Relaxed structures: Pbca ZnSb(010) on Pm-3m BaSnO3(100)

2 cells of ZnSb(010) on 6 of BaSnO3(100), with [001] along [010]; the film is strained by +1.8% and −0.1% in the plane and −0.4% along its normal. The learned potential PET-MAD placed the film on the substrate, for up to three pairs of terminations. DFT then relaxed up to 6 Å on each side of the interface, with the rest of the substrate held and the rest of the film rigid, and the same atoms of each slab alone.

The interface (30 Ba, 90 O, 48 Sb, 30 Sn and 48 Zn atoms), relaxed in r2SCAN+rVV10:
246
Lattice="8.2465 0 0 0 12.3698 0 0 0 56" pbc="T T F"
O 2.059 2.06 7.125
O 6.182 2.06 7.125
O 2.059 6.183 7.125
O 6.182 6.183 7.125
O 2.059 10.307 7.125
O 6.182 10.307 7.125
Ba 0.001 -0.001 7.25
Ba 4.125 -0.001 7.25
Ba 0.001 4.122 7.25
Ba 4.125 4.122 7.25
Ba 0.001 8.245 7.25
Ba 4.125 8.245 7.25
O 0 2.06 9.186
Sn 2.061 2.059 9.165
O 4.123 2.06 9.186
Sn 6.184 2.059 9.165
O 2.062 4.122 9.186
O 6.185 4.122 9.186
O 0 6.183 9.186
Sn 2.061 6.183 9.165
O 4.123 6.183 9.186
Sn 6.184 6.183 9.165
O 2.062 8.245 9.186
O 6.185 8.245 9.186
O 0 10.306 9.186
Sn 2.061 10.306 9.165
O 4.123 10.306 9.186
Sn 6.184 10.306 9.165
O 2.062 12.368 9.186
O 6.185 12.368 9.186
O 2.061 2.062 11.235
O 6.184 2.062 11.235
O 2.061 6.185 11.235
O 6.184 6.185 11.235
O 2.061 10.309 11.235
O 6.184 10.309 11.235
Ba 4.121 4.12 11.264
Ba 8.244 4.12 11.264
Ba 4.121 8.244 11.264
Ba 8.244 8.244 11.264
Ba 4.121 12.367 11.264
Ba 8.244 12.367 11.264
O 2.062 0 13.298
O 6.185 0 13.298
O 0 2.062 13.298
Sn 2.062 2.062 13.298
O 4.123 2.062 13.298
Sn 6.185 2.062 13.298
O 2.062 4.123 13.298
O 6.185 4.123 13.298
O 0 6.185 13.298
Sn 2.062 6.185 13.298
O 4.123 6.185 13.298
Sn 6.185 6.185 13.298
O 2.062 8.246 13.298
O 6.185 8.246 13.298
O 0 10.308 13.298
Sn 2.062 10.308 13.298
O 4.123 10.308 13.298
Sn 6.185 10.308 13.298
Ba 0 0 15.36
Ba 4.123 0 15.36
O 2.062 2.062 15.36
O 6.185 2.062 15.36
Ba 0 4.123 15.36
Ba 4.123 4.123 15.36
O 2.062 6.185 15.36
O 6.185 6.185 15.36
Ba 0 8.246 15.36
Ba 4.123 8.246 15.36
O 2.062 10.308 15.36
O 6.185 10.308 15.36
O 2.062 0 17.422
O 6.185 0 17.422
O 0 2.062 17.422
Sn 2.062 2.062 17.422
O 4.123 2.062 17.422
Sn 6.185 2.062 17.422
O 2.062 4.123 17.422
O 6.185 4.123 17.422
O 0 6.185 17.422
Sn 2.062 6.185 17.422
O 4.123 6.185 17.422
Sn 6.185 6.185 17.422
O 2.062 8.246 17.422
O 6.185 8.246 17.422
O 0 10.308 17.422
Sn 2.062 10.308 17.422
O 4.123 10.308 17.422
Sn 6.185 10.308 17.422
Ba 0 0 19.483
Ba 4.123 0 19.483
O 2.062 2.062 19.483
O 6.185 2.062 19.483
Ba 0 4.123 19.483
Ba 4.123 4.123 19.483
O 2.062 6.185 19.483
O 6.185 6.185 19.483
Ba 0 8.246 19.483
Ba 4.123 8.246 19.483
O 2.062 10.308 19.483
O 6.185 10.308 19.483
O 6.201 0 21.54
O 4.125 2.062 21.492
O 2.047 4.119 21.534
Sn 2.078 6.182 21.525
O 4.146 6.178 21.492
O 6.195 8.243 21.535
O 4.098 10.316 21.489
Sn 6.167 10.308 21.524
O 2.023 0.007 21.554
O 0.001 2.065 21.601
Sn 2.071 2.07 21.576
Sn 6.179 2.053 21.564
O 6.223 4.121 21.565
O 0.01 6.196 21.576
Sn 6.197 6.189 21.561
O 2.049 8.25 21.559
Sn 2.049 10.309 21.561
O 8.236 10.296 21.574
Ba 4.055 0.009 23.535
Ba 4.18 4.111 23.527
O 2.241 6.161 23.548
Ba 4.118 8.248 23.543
O 5.997 10.284 23.545
Ba 0.008 0.02 23.561
Ba 0.004 4.103 23.567
Ba 0.004 8.248 23.582
O 6.016 2.038 23.664
O 2.244 2.076 23.697
O 6.127 6.203 23.677
O 2.116 10.349 23.673
O 0.013 2.057 25.238
O 0.124 6.1 25.332
O 8.12 10.396 25.303
Sn 2.091 6.195 25.568
O 2.215 8.198 25.588
Sn 6.148 10.302 25.563
O 5.73 12.279 25.619
O 5.922 4.111 25.747
O 2.55 4.213 25.661
O 5.956 8.304 25.692
Sn 6.287 2.002 25.776
Sn 6.361 6.194 25.789
Sn 1.889 10.284 25.791
O 2.379 0.027 25.866
Sn 1.969 2.124 25.887
O 4.084 10.156 26.017
O 4.121 6.322 26.054
O 4.181 2.087 26.426
Zn 4.2 4.342 26.896
Zn 4.127 8.246 26.905
Zn 4.069 12.154 26.932
Sb 7.106 0.799 28.392
Sb 1.048 3.546 28.377
Sb 0.973 9.895 28.433
Zn 4.812 2.189 28.486
Sb 6.968 6.682 28.499
Sb 5.095 11.264 29.24
Sb 2.922 8.062 29.294
Zn 6.701 9.158 29.332
Sb 5.029 4.882 29.433
Zn 1.202 6.042 29.401
Zn 7 3.103 29.736
Zn 1.294 12.101 29.654
Sb 2.69 1.865 29.832
Zn 2.995 9.163 31.771
Zn 4.918 12.277 31.768
Zn 4.935 6.145 31.875
Sb 6.879 8.129 31.93
Zn 2.886 3.146 32.043
Sb 0.978 5.045 31.962
Sb 6.896 1.891 32.076
Sb 1.005 11.137 32.099
Sb 2.768 0.584 33.298
Sb 5.108 3.668 33.285
Sb 2.768 6.769 33.298
Sb 5.108 9.853 33.285
Zn 7.062 5.646 33.438
Zn 7.062 11.83 33.438
Zn 0.833 2.556 33.456
Zn 0.833 8.741 33.456
Zn 4.96 2.554 35.687
Zn 2.942 5.642 35.703
Zn 4.96 8.739 35.687
Zn 2.942 11.827 35.703
Sb 6.893 0.584 35.846
Sb 6.893 6.769 35.846
Sb 0.989 3.666 35.861
Sb 0.989 9.851 35.861
Sb 2.796 1.903 37.116
Sb 5.139 4.982 37.125
Sb 2.796 8.088 37.116
Sb 5.139 11.167 37.125
Zn 7.069 3.008 37.282
Zn 0.846 6.11 37.273
Zn 7.069 9.193 37.282
Zn 0.846 12.295 37.273
Zn 2.945 3.01 39.523
Zn 4.965 6.113 39.531
Zn 2.945 9.194 39.523
Zn 4.965 12.298 39.531
Sb 6.915 1.905 39.688
Sb 1.017 4.982 39.682
Sb 6.915 8.09 39.688
Sb 1.017 11.167 39.682
Sb 5.108 3.668 40.945
Sb 5.108 9.853 40.945
Sb 2.768 0.584 40.958
Sb 2.768 6.769 40.958
Zn 0.833 2.556 41.116
Zn 7.062 5.646 41.098
Zn 0.833 8.741 41.116
Zn 7.062 11.83 41.098
Zn 4.96 2.554 43.347
Zn 4.96 8.739 43.347
Zn 2.942 5.642 43.364
Zn 2.942 11.827 43.364
Sb 6.893 0.584 43.507
Sb 0.989 3.666 43.521
Sb 6.893 6.769 43.507
Sb 0.989 9.851 43.521
Sb 2.791 1.885 44.755
Sb 5.113 4.978 44.755
Sb 2.791 8.07 44.755
Sb 5.113 11.163 44.755
Zn 0.848 6.1 44.937
Zn 0.848 12.285 44.937
Zn 7.04 3 44.952
Zn 7.04 9.185 44.952
Zn 3.257 2.897 47.17
Zn 4.63 5.995 47.165
Zn 3.257 9.082 47.17
Zn 4.63 12.18 47.165
Sb 6.694 1.845 47.33
Sb 1.196 4.939 47.322
Sb 6.694 8.03 47.33
Sb 1.196 11.124 47.322
Zn 0.93 2.246 47.948
Zn 6.954 5.332 47.929
Zn 0.93 8.431 47.948
Zn 6.954 11.517 47.929
Sb 2.748 0.554 48.88
Sb 5.136 3.651 48.879
Sb 2.748 6.739 48.88
Sb 5.136 9.836 48.879

The strained slab of Pbca ZnSb(010) alone (48 Sb and 48 Zn atoms), relaxed in r2SCAN+rVV10:
96
Lattice="8.2465 0 0 0 12.3698 0 0 0 34.56" pbc="T T F"
Sb 6.825 0.578 6.792
Sb 1.02 3.672 6.789
Sb 6.825 6.764 6.792
Sb 1.02 9.857 6.789
Zn 5.035 2.302 7.72
Zn 2.813 5.388 7.721
Zn 5.035 8.487 7.72
Zn 2.813 11.573 7.722
Sb 2.559 1.874 8.346
Sb 2.559 8.059 8.346
Sb 5.288 4.97 8.356
Sb 5.288 11.155 8.357
Zn 7.388 2.891 8.482
Zn 0.461 5.984 8.483
Zn 7.388 9.076 8.482
Zn 0.461 12.169 8.483
Zn 2.89 3.022 10.735
Zn 4.957 6.124 10.747
Zn 2.89 9.207 10.734
Zn 4.957 12.309 10.747
Sb 6.893 1.928 10.92
Sb 0.97 5.017 10.919
Sb 6.893 8.113 10.921
Sb 0.97 11.202 10.919
Sb 2.751 0.603 12.176
Sb 5.091 3.687 12.163
Sb 2.751 6.788 12.176
Sb 5.091 9.872 12.163
Zn 0.816 2.575 12.334
Zn 7.045 5.664 12.316
Zn 0.816 8.76 12.334
Zn 7.045 11.849 12.316
Zn 4.943 2.573 14.565
Zn 2.925 5.661 14.582
Zn 4.943 8.758 14.565
Zn 2.925 11.846 14.582
Sb 6.875 0.603 14.725
Sb 0.972 3.685 14.739
Sb 6.875 6.788 14.725
Sb 0.972 9.87 14.739
Sb 2.779 1.922 15.995
Sb 5.122 5.001 16.003
Sb 2.779 8.107 15.995
Sb 5.122 11.186 16.003
Zn 7.052 3.027 16.161
Zn 0.829 6.129 16.151
Zn 7.052 9.212 16.161
Zn 0.829 12.314 16.151
Zn 2.927 3.028 18.401
Zn 4.948 6.132 18.41
Zn 2.927 9.213 18.401
Zn 4.948 12.317 18.41
Sb 6.898 1.924 18.567
Sb 0.999 5.001 18.56
Sb 6.898 8.109 18.567
Sb 0.999 11.186 18.56
Sb 2.751 0.603 19.837
Sb 5.091 3.687 19.823
Sb 2.751 6.788 19.837
Sb 5.091 9.872 19.823
Zn 0.816 2.575 19.995
Zn 7.045 5.664 19.977
Zn 0.816 8.76 19.995
Zn 7.045 11.849 19.977
Zn 4.943 2.573 22.226
Zn 2.925 5.661 22.242
Zn 4.943 8.758 22.226
Zn 2.925 11.846 22.242
Sb 6.875 0.603 22.385
Sb 0.972 3.685 22.399
Sb 6.875 6.788 22.385
Sb 0.972 9.87 22.399
Sb 2.774 1.904 23.633
Sb 5.096 4.997 23.634
Sb 2.774 8.089 23.633
Sb 5.096 11.182 23.634
Zn 7.023 3.019 23.83
Zn 0.831 6.119 23.816
Zn 7.023 9.204 23.83
Zn 0.831 12.304 23.816
Zn 3.239 2.916 26.049
Zn 4.612 6.013 26.043
Zn 3.239 9.101 26.049
Zn 4.612 12.198 26.043
Sb 6.676 1.864 26.209
Sb 1.179 4.958 26.2
Sb 6.676 8.049 26.209
Sb 1.179 11.143 26.2
Zn 0.913 2.265 26.827
Zn 6.936 5.351 26.808
Zn 0.913 8.45 26.827
Zn 6.936 11.536 26.808
Sb 2.731 0.573 27.759
Sb 5.119 3.67 27.758
Sb 2.731 6.758 27.759
Sb 5.119 9.855 27.758

The interface (30 Ba, 90 O, 48 Sb, 30 Sn and 48 Zn atoms), relaxed in r2SCAN+rVV10:
246
Lattice="8.2465 0 0 0 12.3698 0 0 0 56" pbc="T T F"
Sn 2.06 2.06 6.794
O 4.122 2.059 6.775
Sn 6.183 2.06 6.794
O 8.245 2.059 6.775
O 2.064 4.122 6.775
O 6.187 4.122 6.775
Sn 2.06 6.184 6.794
O 4.122 6.182 6.775
Sn 6.183 6.184 6.794
O 8.245 6.182 6.775
O 2.064 8.245 6.775
O 6.187 8.245 6.775
Sn 2.06 10.307 6.794
O 4.122 10.306 6.775
Sn 6.183 10.307 6.794
O 8.245 10.306 6.775
O 2.064 12.368 6.775
O 6.187 12.368 6.775
O 2.062 2.061 8.82
O 6.185 2.061 8.82
Ba 4.122 4.12 8.767
Ba 8.245 4.12 8.767
O 2.062 6.184 8.82
O 6.185 6.184 8.82
Ba 4.122 8.243 8.767
Ba 8.245 8.243 8.767
O 2.062 10.307 8.82
O 6.185 10.307 8.82
Ba 4.122 12.366 8.767
Ba 8.245 12.366 8.767
O 0.001 2.061 10.876
Sn 2.062 2.06 10.882
O 4.124 2.061 10.876
Sn 6.186 2.06 10.882
O 2.064 4.122 10.877
O 6.187 4.122 10.877
O 0.001 6.185 10.876
Sn 2.062 6.183 10.882
O 4.124 6.185 10.876
Sn 6.186 6.183 10.882
O 2.064 8.245 10.877
O 6.187 8.245 10.877
O 0.001 10.308 10.876
Sn 2.062 10.306 10.882
O 4.124 10.308 10.876
Sn 6.186 10.306 10.882
O 2.064 12.368 10.877
O 6.187 12.368 10.877
Ba 0 0 12.937
Ba 4.123 0 12.937
O 2.062 2.062 12.937
O 6.185 2.062 12.937
Ba 0 4.123 12.937
Ba 4.123 4.123 12.937
O 2.062 6.185 12.937
O 6.185 6.185 12.937
Ba 0 8.246 12.937
Ba 4.123 8.246 12.937
O 2.062 10.308 12.937
O 6.185 10.308 12.937
O 2.062 0 14.998
O 6.185 0 14.998
O 0 2.062 14.998
Sn 2.062 2.062 14.998
O 4.123 2.062 14.998
Sn 6.185 2.062 14.998
O 2.062 4.123 14.998
O 6.185 4.123 14.998
O 0 6.185 14.998
Sn 2.062 6.185 14.998
O 4.123 6.185 14.998
Sn 6.185 6.185 14.998
O 2.062 8.246 14.998
O 6.185 8.246 14.998
O 0 10.308 14.998
Sn 2.062 10.308 14.998
O 4.123 10.308 14.998
Sn 6.185 10.308 14.998
Ba 0 0 17.06
Ba 4.123 0 17.06
O 2.062 2.062 17.06
O 6.185 2.062 17.06
Ba 0 4.123 17.06
Ba 4.123 4.123 17.06
O 2.062 6.185 17.06
O 6.185 6.185 17.06
Ba 0 8.246 17.06
Ba 4.123 8.246 17.06
O 2.062 10.308 17.06
O 6.185 10.308 17.06
O 2.062 0 19.121
O 6.185 0 19.121
O 0 2.062 19.121
Sn 2.062 2.062 19.121
O 4.123 2.062 19.121
Sn 6.185 2.062 19.121
O 2.062 4.123 19.121
O 6.185 4.123 19.121
O 0 6.185 19.121
Sn 2.062 6.185 19.121
O 4.123 6.185 19.121
Sn 6.185 6.185 19.121
O 2.062 8.246 19.121
O 6.185 8.246 19.121
O 0 10.308 19.121
Sn 2.062 10.308 19.121
O 4.123 10.308 19.121
Sn 6.185 10.308 19.121
Ba 4.126 0.005 21.174
Ba 8.243 0.004 21.163
O 2.076 2.01 21.186
O 6.174 2.052 21.172
Ba 0.006 4.119 21.165
Ba 4.115 4.118 21.161
O 2.045 6.234 21.184
O 6.192 6.181 21.162
Ba 4.122 8.243 21.155
Ba 8.245 8.245 21.165
O 2.061 10.308 21.188
O 6.183 10.32 21.197
O 0.007 2.038 23.177
O 4.123 2.054 23.237
Sn 6.191 2.067 23.235
O 2.057 4.119 23.172
O 6.188 4.123 23.201
O 4.109 6.193 23.162
Sn 6.181 6.175 23.212
O 8.242 6.191 23.222
O 6.2 8.25 23.167
O 6.169 12.362 23.223
Sn 2.064 2.057 23.265
Sn 2.047 6.18 23.259
O 2.028 8.281 23.336
O 0.036 10.323 23.312
Sn 2.06 10.311 23.258
O 4.082 10.295 23.312
Sn 6.18 10.308 23.27
O 2.089 12.334 23.341
Ba 4.165 8.16 25.131
Ba 8.211 0.061 25.194
Ba 0.019 4.099 25.217
Ba 4.113 4.142 25.164
O 6.144 6.229 25.228
Ba 8.137 8.185 25.218
Ba 4.221 0.089 25.274
O 2.028 2.105 25.285
O 6.223 2.052 25.251
O 2.065 6.131 25.282
O 6.186 10.264 25.274
O 2.034 10.329 25.63
Zn 2.082 10.162 27.473
Sb 6.87 5.802 28.28
Sb 4.455 2.724 28.429
Sb 6.707 12.06 28.418
Sb 4.437 9.019 28.46
Zn 0.424 1.338 29.116
Zn 2.649 4.503 29.2
Zn 0.494 7.457 29.173
Sb 0.336 10.229 29.536
Sb 2.854 0.901 29.847
Sb 0.194 4.011 29.829
Sb 2.929 7.16 29.924
Zn 6.501 8.234 29.907
Zn 4.578 11.227 29.923
Zn 6.391 1.977 30.046
Zn 4.995 5.096 30.005
Zn 0.653 11.316 32.084
Zn 2.612 2.11 32.199
Zn 0.567 5.185 32.217
Zn 2.641 8.321 32.295
Sb 6.929 0.957 32.411
Sb 4.574 4.086 32.416
Sb 6.901 7.195 32.364
Sb 4.572 10.281 32.408
Sb 2.769 5.845 33.643
Sb 2.769 12.03 33.643
Sb 0.429 2.761 33.657
Sb 0.429 8.946 33.657
Zn 4.723 1.637 33.797
Zn 6.741 4.732 33.815
Zn 4.723 7.822 33.797
Zn 6.741 10.917 33.815
Zn 2.621 4.731 36.046
Zn 2.621 10.915 36.046
Zn 0.603 1.634 36.062
Zn 0.603 7.819 36.062
Sb 4.554 2.761 36.205
Sb 6.896 5.843 36.219
Sb 4.554 8.946 36.205
Sb 6.896 12.028 36.219
Sb 2.8 0.974 37.484
Sb 0.457 4.08 37.475
Sb 2.8 7.159 37.484
Sb 0.457 10.264 37.475
Zn 6.753 2.102 37.631
Zn 4.73 5.185 37.641
Zn 6.753 8.286 37.631
Zn 4.73 11.37 37.641
Zn 2.627 2.104 39.89
Zn 0.606 5.186 39.882
Zn 2.627 8.289 39.89
Zn 0.606 11.371 39.882
Sb 6.924 0.974 40.041
Sb 4.576 4.081 40.047
Sb 6.924 7.159 40.041
Sb 4.576 10.266 40.047
Sb 0.429 2.761 41.317
Sb 2.769 5.845 41.304
Sb 0.429 8.946 41.317
Sb 2.769 12.03 41.304
Zn 4.723 1.637 41.457
Zn 6.741 4.732 41.475
Zn 4.723 7.822 41.457
Zn 6.741 10.917 41.475
Zn 0.603 1.634 43.722
Zn 2.621 4.731 43.706
Zn 0.603 7.819 43.722
Zn 2.621 10.915 43.706
Sb 4.554 2.761 43.865
Sb 6.896 5.843 43.88
Sb 4.554 8.946 43.865
Sb 6.896 12.028 43.88
Sb 2.774 0.97 45.114
Sb 0.452 4.062 45.113
Sb 2.774 7.155 45.114
Sb 0.452 10.247 45.113
Zn 6.756 2.091 45.296
Zn 4.701 5.177 45.31
Zn 6.756 8.276 45.296
Zn 4.701 11.362 45.31
Zn 2.291 1.986 47.524
Zn 0.918 5.073 47.529
Zn 2.291 8.171 47.524
Zn 0.918 11.258 47.529
Sb 7.104 0.931 47.68
Sb 4.355 4.022 47.689
Sb 7.104 7.116 47.68
Sb 4.355 10.207 47.689
Zn 4.615 1.324 48.288
Zn 6.838 4.423 48.307
Zn 4.615 7.509 48.288
Zn 6.838 10.608 48.307
Sb 0.409 2.731 49.239
Sb 2.797 5.827 49.238
Sb 0.409 8.916 49.239
Sb 2.797 12.012 49.238
